Relaxed structures: Pnma Sn2S3(001) on C2/c Lu2SiO5(11-1)

2 cells of Sn2S3(001) on 1 of Lu2SiO5(11-1), with [010] along [1-10]; the film is strained by +4.8% and +2.9% in the plane and −3.2% along its normal. The learned potential PET-MAD placed the film on the substrate, for up to three pairs of terminations. DFT then relaxed up to 6 Å on each side of the interface, with the rest of the substrate held and the rest of the film rigid, and the same atoms of each slab alone.

The interface (32 Lu, 80 O, 48 S, 16 Si and 32 Sn atoms), relaxed in r2SCAN+rVV10:
208
Lattice="7.7949 0 0 -0.1681 9.3127 0 0 0 64" pbc="T T F"
O 3.351 8.347 7.581
O 0.935 3.575 7.737
Lu 3.955 6.334 7.95
O 0.487 0.863 8.285
O 2.917 1.814 8.44
O 5.238 4.662 8.355
Lu 1.32 8.329 8.428
Si 1.365 2.218 8.495
O 2.158 6.203 8.879
Lu 4.29 0.449 9.118
Lu 0.434 4.937 9.245
O 7.358 7.1 9.177
O 4.708 7.141 9.727
O 5.321 2.286 9.764
Si 5.157 3.9 9.768
O 1.047 2.714 10.095
Si 6.204 7.616 10.212
O 2.409 8.711 10.202
O 6.014 9.218 10.296
O 6.543 4.283 10.619
O 3.869 4.375 10.667
Lu 7.049 1.829 11.072
Lu 3.077 6.433 11.117
O 1.301 5.29 11.306
O 6.37 7.039 11.721
Si 2.051 9.252 11.71
Lu 2.283 3.304 11.803
O 0.656 0.202 11.923
O 3.123 1.267 11.912
Lu 7.297 5.178 12.462
O 2.678 8.057 12.606
O 0.356 3.135 12.758
O 6.133 1.327 12.998
O 3.627 5.735 13.178
Lu 6.776 8.572 13.273
O 3.398 3.175 13.792
O 5.827 4.277 13.831
Lu 4.197 1.124 13.855
O 0.074 6.772 13.917
Si 4.251 4.528 14.069
O 4.987 8.494 14.421
Lu 7.171 2.655 14.593
Lu 3.224 7.341 14.662
O 2.568 0.094 14.927
O 7.661 0.177 15.135
O 0.272 4.577 15.376
Si 0.128 6.194 15.434
O 5.318 1.778 15.627
O 3.912 5.032 15.595
Si 1.307 0.616 15.789
O 1.164 2.233 15.847
O 1.569 6.633 16.088
O 6.662 6.716 16.296
Lu 2.059 4.154 16.629
Lu 5.838 8.781 16.561
O 4.075 7.629 16.802
Si 4.979 2.282 17.153
O 1.362 0.038 17.305
O 3.403 2.534 17.392
O 5.832 3.635 17.431
Lu 5.033 5.686 17.367
O 5.603 1.075 18.045
Lu 2.286 7.551 17.95
O 3.097 5.482 18.225
O 1.102 3.691 18.462
O 6.391 8.098 18.643
Lu 1.913 1.622 18.737
Lu 6.961 3.487 19.32
O 6.162 5.538 19.256
O 0.796 6.64 19.296
O 2.837 9.135 19.382
Si 7.014 6.891 19.534
O 0.123 1.544 19.886
Lu 6.156 0.392 20.126
Lu 2.14 5.019 20.058
O 5.332 2.457 20.392
O 2.63 2.54 20.6
O 3.035 6.94 20.841
Si 2.892 8.557 20.898
O 0.287 4.141 21.092
O 6.676 7.395 21.06
Si 4.071 2.979 21.254
O 3.927 4.596 21.311
O 4.333 8.996 21.552
O 1.631 9.079 21.76
Lu 0.974 1.832 22.026
Lu 4.822 6.518 22.094
O 7.007 0.679 22.266
Si -0.052 4.645 22.618
O 4.125 2.401 22.77
Lu 0.002 8.049 22.832
O 6.167 4.897 22.857
O 0.801 5.998 22.896
Lu 5.218 0.601 23.415
O 0.571 3.438 23.509
O 5.862 7.847 23.716
O 3.869 6.012 23.928
O 1.487 1.109 24.052
Lu 4.719 3.989 24.206
O 1.155 7.864 24.746
O 3.56 9.009 24.733
Lu 1.913 5.778 24.754
O 5.71 2.168 24.895
Si 1.986 9.243 24.946
O 2.903 3.798 25.356
Lu 1.089 2.714 25.566
Lu 4.904 7.416 25.621
O 0.349 4.791 25.951
O 5.471 4.806 26.111
O 6.094 0.01 26.285
O 1.777 0.516 26.435
Si 5.852 1.612 26.414
O 3.074 6.234 26.483
Si 6.881 5.261 26.887
O 6.679 6.885 26.862
O 7.287 2.128 27
Lu 3.735 4.193 27.339
O 4.624 2.102 27.378
Lu -0.124 8.764 27.504
O 3.741 8.352 27.642
O 2.08 3.012 27.906
Si 2.893 7.009 27.909
Lu 2.924 0.9 28.213
O 1.328 7.286 28.25
O 6.955 4.593 28.358
O 0.924 0.802 28.891
Lu 0.283 2.809 28.877
O 3.569 5.862 28.877
S 6.481 8.345 30.082
Sn 0.792 6.806 30.459
S 2.871 8.499 30.476
Sn 4.628 6.493 30.801
S 4.782 1.958 31.565
S 0.842 2.069 31.559
Sn 6.782 0.371 32.355
Sn 2.989 0.243 32.677
S 2.808 4.91 32.897
S 6.706 4.962 32.901
S 0.727 8.18 33.175
S 4.801 8.167 33.361
Sn 0.824 3.425 33.69
Sn 4.798 3.405 33.683
S 6.74 1.802 34.508
S 2.83 1.836 34.567
Sn 2.809 6.243 35.314
Sn 6.706 6.243 35.314
S 0.867 4.539 35.936
S 4.765 4.539 35.936
S 0.775 9.207 37.002
S 4.672 9.207 37.002
Sn 2.886 1.591 37.632
Sn 6.784 1.591 37.632
S 2.756 6.421 38.417
S 6.653 6.421 38.417
Sn 0.782 8.039 39.224
Sn 4.68 8.039 39.224
S 0.859 3.472 39.742
S 4.756 3.472 39.742
S 2.882 0.266 40.022
S 6.779 0.266 40.022
Sn 2.792 5.013 40.539
Sn 6.69 5.013 40.539
S 0.817 6.626 41.346
S 4.715 6.626 41.346
Sn 0.861 2.151 42.134
Sn 4.758 2.151 42.134
S 2.803 3.851 42.766
S 6.7 3.851 42.766
S 2.72 8.506 43.821
S 6.617 8.506 43.821
Sn 0.777 6.808 44.457
Sn 4.674 6.808 44.457
S 0.909 1.974 45.232
S 4.806 1.974 45.232
Sn 2.882 0.362 46.047
Sn 6.779 0.362 46.047
S 2.807 4.923 46.567
S 6.704 4.923 46.567
S 0.782 8.136 46.845
S 4.679 8.136 46.845
Sn 0.873 3.379 47.36
Sn 4.771 3.379 47.36
S 2.848 1.769 48.172
S 6.745 1.769 48.172
Sn 2.809 6.243 48.964
Sn 6.706 6.243 48.964
S 0.867 4.539 49.586
S 4.765 4.539 49.586
S 0.775 9.207 50.652
S 4.672 9.207 50.652
Sn 2.886 1.591 51.282
Sn 6.784 1.591 51.282
S 2.763 6.436 52.045
S 6.661 6.436 52.045
Sn 0.793 8.05 52.877
Sn 4.69 8.05 52.877
S 0.856 3.529 53.419
S 4.754 3.529 53.419
S 2.892 0.279 53.651
S 6.789 0.279 53.651
Sn 2.783 5.138 54.22
Sn 6.68 5.138 54.22
S 0.815 6.719 55.022
S 4.712 6.719 55.022
Sn 0.857 2.256 55.698
Sn 4.755 2.256 55.698
S 2.803 3.913 56.394
S 6.701 3.913 56.394

The strained slab of Pnma Sn2S3(001) alone (48 S and 32 Sn atoms), relaxed in r2SCAN+rVV10:
80
Lattice="7.7949 0 0 -0.1681 9.3127 0 0 0 40.32" pbc="T T F"
S 2.701 8.571 7.056
S 6.598 8.571 7.057
Sn 0.751 6.926 7.774
Sn 4.647 6.926 7.774
S 0.885 2.079 8.425
S 4.782 2.079 8.425
Sn 2.849 0.492 9.223
Sn 6.746 0.493 9.223
S 2.795 4.962 9.784
S 6.692 4.962 9.785
S 0.751 8.222 10.043
S 4.649 8.222 10.044
Sn 0.86 3.418 10.571
Sn 4.757 3.418 10.571
S 2.829 1.806 11.401
S 6.727 1.807 11.401
Sn 2.789 6.261 12.178
Sn 6.686 6.261 12.178
S 0.847 4.557 12.8
S 4.745 4.557 12.8
S 0.754 9.224 13.866
S 4.652 9.224 13.866
Sn 2.866 1.609 14.495
Sn 6.764 1.609 14.495
S 2.736 6.439 15.28
S 6.633 6.439 15.28
Sn 0.762 8.056 16.088
Sn 4.66 8.056 16.088
S 0.838 3.49 16.605
S 4.736 3.49 16.605
S 2.861 0.284 16.886
S 6.759 0.284 16.886
Sn 2.772 5.03 17.403
Sn 6.669 5.03 17.403
S 0.797 6.644 18.209
S 4.694 6.644 18.209
Sn 0.841 2.169 18.998
Sn 4.738 2.169 18.998
S 2.782 3.868 19.629
S 6.68 3.868 19.629
S 2.7 8.523 20.684
S 6.597 8.523 20.684
Sn 0.757 6.826 21.32
Sn 4.654 6.826 21.32
S 0.889 1.992 22.096
S 4.786 1.992 22.096
Sn 2.862 0.38 22.91
Sn 6.759 0.38 22.91
S 2.787 4.941 23.431
S 6.684 4.941 23.431
S 0.762 8.153 23.708
S 4.659 8.153 23.708
Sn 0.853 3.396 24.224
Sn 4.75 3.396 24.224
S 2.828 1.786 25.036
S 6.725 1.786 25.036
Sn 2.789 6.261 25.828
Sn 6.686 6.261 25.828
S 0.847 4.557 26.45
S 4.745 4.557 26.45
S 0.754 9.224 27.516
S 4.652 9.224 27.516
Sn 2.866 1.609 28.145
Sn 6.764 1.609 28.145
S 2.743 6.454 28.908
S 6.64 6.454 28.908
Sn 0.772 8.068 29.741
Sn 4.67 8.068 29.741
S 0.836 3.547 30.282
S 4.734 3.547 30.282
S 2.871 0.296 30.515
S 6.769 0.296 30.515
Sn 2.763 5.156 31.084
Sn 6.66 5.156 31.084
S 0.794 6.737 31.886
S 4.692 6.737 31.886
Sn 0.837 2.274 32.562
Sn 4.735 2.274 32.562
S 2.783 3.93 33.258
S 6.681 3.93 33.258
